Relaxed structures: HgIn4P4S

In HgIn4P4S, one In atom in 16 (site 2 of 4) was replaced by Ga, Ge or Cd. All runs used one cell of 40 atoms, in which the atoms and the lattice relaxed.

HgIn4P4S (R3m), relaxed in r2SCAN+D3(BJ)-ATM:
{"group": "R3m", "cell": {"a": 4.161, "c": 51.09}, "sites": [["Hg", "3a", 0, 0, 0.0001], ["In", "3a", 0, 0, 0.1974], ["In", "3a", 0, 0, 0.3976], ["In", "3a", 0, 0, 0.5969], ["In", "3a", 0, 0, 0.7976], ["P", "3a", 0, 0, 0.0481], ["P", "3a", 0, 0, 0.2474], ["P", "3a", 0, 0, 0.4477], ["P", "3a", 0, 0, 0.8476], ["S", "3a", 0, 0, 0.6455]]}

Ga substituting for In (site 2 of 4) in HgIn4P4S (R3m), 1 in 16, relaxed in r2SCAN:
{"group": "R3m", "cell": {"a": 8.316, "c": 51.096}, "sites": [["Ga", "3a", 0, 0, 0.8977], ["Hg", "3a", 0, 0, 0.4996], ["Hg", "9b", 0.0045, 0.5022, 0.5012], ["In", "3a", 0, 0, 0.0981], ["In", "3a", 0, 0, 0.2978], ["In", "3a", 0, 0, 0.6964], ["In", "9b", 0.0011, 0.5006, 0.6975], ["In", "9b", 0.1668, 0.3337, 0.231], ["In", "9b", 0.1671, 0.3341, 0.4301], ["In", "9b", 0.1683, 0.3366, 0.63], ["P", "3a", 0, 0, 0.3478], ["P", "3a", 0, 0, 0.5478], ["P", "3a", 0, 0, 0.7466], ["P", "3a", 0, 0, 0.9447], ["P", "9b", 0.0005, 0.5003, 0.9477], ["P", "9b", 0.0016, 0.5008, 0.7476], ["P", "9b", 0.0155, 0.5077, 0.5494], ["P", "9b", 0.1677, 0.3353, 0.6802], ["S", "3a", 0, 0, 0.1469], ["S", "9b", 0.1672, 0.3345, 0.4787]]}

Ga substituting for In (site 2 of 4) in HgIn4P4S (R3m), 1 in 16, relaxed in PBEsol:
{"group": "R3m", "cell": {"a": 8.277, "c": 50.754}, "sites": [["Ga", "3a", 0, 0, 0.1026], ["Hg", "3a", 0, 0, 0.5008], ["Hg", "9b", 0.1687, 0.3373, 0.8326], ["In", "3a", 0, 0, 0.3036], ["In", "3a", 0, 0, 0.7023], ["In", "3a", 0, 0, 0.9017], ["In", "9b", 0.0002, 0.5001, 0.1026], ["In", "9b", 0.0009, 0.5004, 0.903], ["In", "9b", 0.0034, 0.5017, 0.7034], ["In", "9b", 0.1672, 0.3345, 0.6358], ["P", "3a", 0, 0, 0.0554], ["P", "3a", 0, 0, 0.2532], ["P", "3a", 0, 0, 0.4524], ["P", "3a", 0, 0, 0.6521], ["P", "9b", 0.002, 0.501, 0.6531], ["P", "9b", 0.1669, 0.3338, 0.3857], ["P", "9b", 0.1675, 0.3349, 0.5855], ["P", "9b", 0.1742, 0.3484, 0.7842], ["S", "3a", 0, 0, 0.8526], ["S", "9b", 0.0011, 0.5006, 0.8542]]}

Ga substituting for In (site 2 of 4) in HgIn4P4S (R3m), 1 in 16, relaxed in r2SCAN+D3(BJ)-ATM:
{"group": "R3m", "cell": {"a": 8.285, "c": 50.922}, "sites": [["Ga", "3a", 0, 0, 0.6023], ["Hg", "3a", 0, 0, 0.0004], ["Hg", "9b", 0.1689, 0.3378, 0.3322], ["In", "3a", 0, 0, 0.2022], ["In", "3a", 0, 0, 0.4019], ["In", "3a", 0, 0, 0.8037], ["In", "9b", 0.0003, 0.5001, 0.6024], ["In", "9b", 0.0009, 0.5004, 0.4033], ["In", "9b", 0.0033, 0.5017, 0.2033], ["In", "9b", 0.1672, 0.3345, 0.1358], ["P", "3a", 0, 0, 0.1521], ["P", "3a", 0, 0, 0.5554], ["P", "3a", 0, 0, 0.7534], ["P", "3a", 0, 0, 0.9522], ["P", "9b", 0.0021, 0.501, 0.1532], ["P", "9b", 0.1669, 0.3339, 0.8857], ["P", "9b", 0.1675, 0.335, 0.0857], ["P", "9b", 0.1744, 0.3489, 0.2839], ["S", "3a", 0, 0, 0.353], ["S", "9b", 0.0012, 0.5006, 0.3546]]}

Ga substituting for In (site 2 of 4) in HgIn4P4S (R3m), 1 in 16, relaxed in HSE06:
{"group": "R3m", "cell": {"a": 8.312, "c": 51.055}, "sites": [["Ga", "3a", 0, 0, 0.8976], ["Hg", "3a", 0, 0, 0.4995], ["Hg", "9b", 0.004, 0.502, 0.5009], ["In", "3a", 0, 0, 0.098], ["In", "3a", 0, 0, 0.2977], ["In", "3a", 0, 0, 0.6965], ["In", "9b", 0.001, 0.5005, 0.6975], ["In", "9b", 0.1668, 0.3337, 0.231], ["In", "9b", 0.167, 0.3341, 0.4302], ["In", "9b", 0.1682, 0.3364, 0.6301], ["P", "3a", 0, 0, 0.3479], ["P", "3a", 0, 0, 0.5478], ["P", "3a", 0, 0, 0.7468], ["P", "3a", 0, 0, 0.9448], ["P", "9b", 0.0005, 0.5002, 0.9477], ["P", "9b", 0.0014, 0.5007, 0.7476], ["P", "9b", 0.0146, 0.5073, 0.5493], ["P", "9b", 0.1676, 0.3352, 0.6803], ["S", "3a", 0, 0, 0.1469], ["S", "9b", 0.1671, 0.3343, 0.4788]]}

Ge substituting for In (site 2 of 4) in HgIn4P4S (R3m), 1 in 16, relaxed in r2SCAN:
{"group": "R3m", "cell": {"a": 8.343, "c": 51.099}, "sites": [["Ge", "3a", 0, 0, 0.3973], ["Hg", "3a", 0, 0, 0.9995], ["Hg", "9b", 0.005, 0.5025, 0.0006], ["In", "3a", 0, 0, 0.1964], ["In", "3a", 0, 0, 0.5982], ["In", "3a", 0, 0, 0.7981], ["In", "9b", 0.0013, 0.5006, 0.1976], ["In", "9b", 0.1671, 0.3341, 0.93], ["In", "9b", 0.1673, 0.3345, 0.7311], ["In", "9b", 0.1673, 0.3346, 0.1301], ["P", "3a", 0, 0, 0.0479], ["P", "3a", 0, 0, 0.2467], ["P", "3a", 0, 0, 0.4446], ["P", "3a", 0, 0, 0.8481], ["P", "9b", 0.0013, 0.5006, 0.4478], ["P", "9b", 0.0017, 0.5008, 0.2477], ["P", "9b", 0.0134, 0.5067, 0.0492], ["P", "9b", 0.1678, 0.3356, 0.1803], ["S", "3a", 0, 0, 0.6471], ["S", "9b", 0.1671, 0.3341, 0.9788]]}

Ge substituting for In (site 2 of 4) in HgIn4P4S (R3m), 1 in 16, relaxed in PBEsol:
{"group": "R3m", "cell": {"a": 8.3, "c": 50.777}, "sites": [["Ge", "3a", 0, 0, 0.6029], ["Hg", "3a", 0, 0, 0.001], ["Hg", "9b", 0.1692, 0.3384, 0.3332], ["In", "3a", 0, 0, 0.2019], ["In", "3a", 0, 0, 0.4015], ["In", "3a", 0, 0, 0.8036], ["In", "9b", 0.0009, 0.5004, 0.4031], ["In", "9b", 0.0015, 0.5008, 0.2033], ["In", "9b", 0.0016, 0.5008, 0.6023], ["In", "9b", 0.1674, 0.3347, 0.1357], ["P", "3a", 0, 0, 0.1518], ["P", "3a", 0, 0, 0.5555], ["P", "3a", 0, 0, 0.7532], ["P", "3a", 0, 0, 0.9525], ["P", "9b", 0.0024, 0.5012, 0.153], ["P", "9b", 0.1674, 0.3348, 0.8856], ["P", "9b", 0.1676, 0.3352, 0.0854], ["P", "9b", 0.1732, 0.3464, 0.2844], ["S", "3a", 0, 0, 0.3523], ["S", "9b", 0.0009, 0.5004, 0.3541]]}

Ge substituting for In (site 2 of 4) in HgIn4P4S (R3m), 1 in 16, relaxed in r2SCAN+D3(BJ)-ATM:
{"group": "R3m", "cell": {"a": 8.311, "c": 50.916}, "sites": [["Ge", "3a", 0, 0, 0.1027], ["Hg", "3a", 0, 0, 0.5005], ["Hg", "9b", 0.1692, 0.3384, 0.8327], ["In", "3a", 0, 0, 0.3037], ["In", "3a", 0, 0, 0.7019], ["In", "3a", 0, 0, 0.9018], ["In", "9b", 0.0009, 0.5004, 0.9033], ["In", "9b", 0.0011, 0.5006, 0.1022], ["In", "9b", 0.0015, 0.5007, 0.7033], ["In", "9b", 0.1673, 0.3347, 0.6358], ["P", "3a", 0, 0, 0.0554], ["P", "3a", 0, 0, 0.2533], ["P", "3a", 0, 0, 0.4522], ["P", "3a", 0, 0, 0.6519], ["P", "9b", 0.0024, 0.5012, 0.6531], ["P", "9b", 0.1673, 0.3347, 0.3856], ["P", "9b", 0.1676, 0.3351, 0.5856], ["P", "9b", 0.1735, 0.3469, 0.7841], ["S", "3a", 0, 0, 0.8528], ["S", "9b", 0.0009, 0.5004, 0.8545]]}

Ge substituting for In (site 2 of 4) in HgIn4P4S (R3m), 1 in 16, relaxed in HSE06:
{"group": "R3m", "cell": {"a": 8.339, "c": 51.05}, "sites": [["Ge", "3a", 0, 0, 0.6028], ["Hg", "3a", 0, 0, 0.0006], ["Hg", "9b", 0.1687, 0.3374, 0.3331], ["In", "3a", 0, 0, 0.202], ["In", "3a", 0, 0, 0.402], ["In", "3a", 0, 0, 0.8035], ["In", "9b", 0.0007, 0.5003, 0.4032], ["In", "9b", 0.0007, 0.5004, 0.6022], ["In", "9b", 0.0012, 0.5006, 0.2032], ["In", "9b", 0.1672, 0.3345, 0.1358], ["P", "3a", 0, 0, 0.1519], ["P", "3a", 0, 0, 0.5552], ["P", "3a", 0, 0, 0.7531], ["P", "3a", 0, 0, 0.9521], ["P", "9b", 0.0021, 0.5011, 0.153], ["P", "9b", 0.1673, 0.3346, 0.8855], ["P", "9b", 0.1674, 0.3347, 0.0856], ["P", "9b", 0.1729, 0.3458, 0.2843], ["S", "3a", 0, 0, 0.353], ["S", "9b", 0.0005, 0.5003, 0.3544]]}

Cd substituting for In (site 2 of 4) in HgIn4P4S (R3m), 1 in 16, relaxed in r2SCAN:
{"group": "R3m", "cell": {"a": 8.334, "c": 51.443}, "sites": [["Cd", "3a", 0, 0, 0.8986], ["Hg", "3a", 0, 0, 0.5002], ["Hg", "9b", 0.1684, 0.3368, 0.8336], ["In", "3a", 0, 0, 0.0963], ["In", "3a", 0, 0, 0.2974], ["In", "3a", 0, 0, 0.6979], ["In", "9b", 0.0003, 0.5001, 0.0971], ["In", "9b", 0.0025, 0.5013, 0.8975], ["In", "9b", 0.1668, 0.3337, 0.0307], ["In", "9b", 0.1676, 0.3352, 0.6312], ["P", "3a", 0, 0, 0.3472], ["P", "3a", 0, 0, 0.5481], ["P", "3a", 0, 0, 0.7477], ["P", "3a", 0, 0, 0.948], ["P", "9b", 0.0011, 0.5006, 0.3477], ["P", "9b", 0.0014, 0.5007, 0.5478], ["P", "9b", 0.1671, 0.3341, 0.2809], ["P", "9b", 0.1671, 0.3342, 0.0806], ["S", "3a", 0, 0, 0.1447], ["S", "9b", 0.1668, 0.3335, 0.4788]]}

Cd substituting for In (site 2 of 4) in HgIn4P4S (R3m), 1 in 16, relaxed in PBEsol:
{"group": "R3m", "cell": {"a": 8.29, "c": 51.087}, "sites": [["Cd", "3a", 0, 0, 0.1016], ["Hg", "3a", 0, 0, 0.5002], ["Hg", "9b", 0.0033, 0.5016, 0.5001], ["In", "3a", 0, 0, 0.3021], ["In", "3a", 0, 0, 0.7027], ["In", "3a", 0, 0, 0.9034], ["In", "9b", 0.0003, 0.5002, 0.3026], ["In", "9b", 0.002, 0.501, 0.7023], ["In", "9b", 0.1668, 0.3336, 0.236], ["In", "9b", 0.1681, 0.3362, 0.436], ["P", "3a", 0, 0, 0.0523], ["P", "3a", 0, 0, 0.2521], ["P", "3a", 0, 0, 0.4522], ["P", "3a", 0, 0, 0.6527], ["P", "9b", 0.0009, 0.5004, 0.0526], ["P", "9b", 0.0009, 0.5004, 0.2526], ["P", "9b", 0.1672, 0.3344, 0.9856], ["P", "9b", 0.1682, 0.3363, 0.7857], ["S", "3a", 0, 0, 0.8548], ["S", "9b", 0.0003, 0.5001, 0.8541]]}

Cd substituting for In (site 2 of 4) in HgIn4P4S (R3m), 1 in 16, relaxed in r2SCAN+D3(BJ)-ATM:
{"group": "R3m", "cell": {"a": 8.301, "c": 51.273}, "sites": [["Cd", "3a", 0, 0, 0.6014], ["Hg", "3a", 0, 0, 0.9999], ["Hg", "9b", 0.0035, 0.5017, 0.9998], ["In", "3a", 0, 0, 0.2027], ["In", "3a", 0, 0, 0.4037], ["In", "3a", 0, 0, 0.8021], ["In", "9b", 0.0003, 0.5002, 0.8026], ["In", "9b", 0.0018, 0.5009, 0.2022], ["In", "9b", 0.1668, 0.3336, 0.7362], ["In", "9b", 0.1679, 0.3359, 0.9358], ["P", "3a", 0, 0, 0.1528], ["P", "3a", 0, 0, 0.552], ["P", "3a", 0, 0, 0.7523], ["P", "3a", 0, 0, 0.9519], ["P", "9b", 0.0008, 0.5004, 0.5525], ["P", "9b", 0.001, 0.5005, 0.7528], ["P", "9b", 0.1672, 0.3345, 0.4857], ["P", "9b", 0.1675, 0.3349, 0.2855], ["S", "3a", 0, 0, 0.3553], ["S", "9b", 0.0002, 0.5001, 0.3545]]}

Cd substituting for In (site 2 of 4) in HgIn4P4S (R3m), 1 in 16, relaxed in HSE06:
{"group": "R3m", "cell": {"a": 8.327, "c": 51.423}, "sites": [["Cd", "3a", 0, 0, 0.3986], ["Hg", "3a", 0, 0, 0.9998], ["Hg", "9b", 0.1683, 0.3367, 0.3332], ["In", "3a", 0, 0, 0.1979], ["In", "3a", 0, 0, 0.5964], ["In", "3a", 0, 0, 0.7974], ["In", "9b", 0.0003, 0.5001, 0.5971], ["In", "9b", 0.0024, 0.5012, 0.3977], ["In", "9b", 0.1668, 0.3336, 0.5307], ["In", "9b", 0.1677, 0.3353, 0.1312], ["P", "3a", 0, 0, 0.048], ["P", "3a", 0, 0, 0.2478], ["P", "3a", 0, 0, 0.4481], ["P", "3a", 0, 0, 0.8473], ["P", "9b", 0.0006, 0.5003, 0.0476], ["P", "9b", 0.0011, 0.5006, 0.8478], ["P", "9b", 0.1671, 0.3341, 0.7809], ["P", "9b", 0.1671, 0.3342, 0.5806], ["S", "3a", 0, 0, 0.6447], ["S", "9b", 0.1667, 0.3334, 0.9788]]}
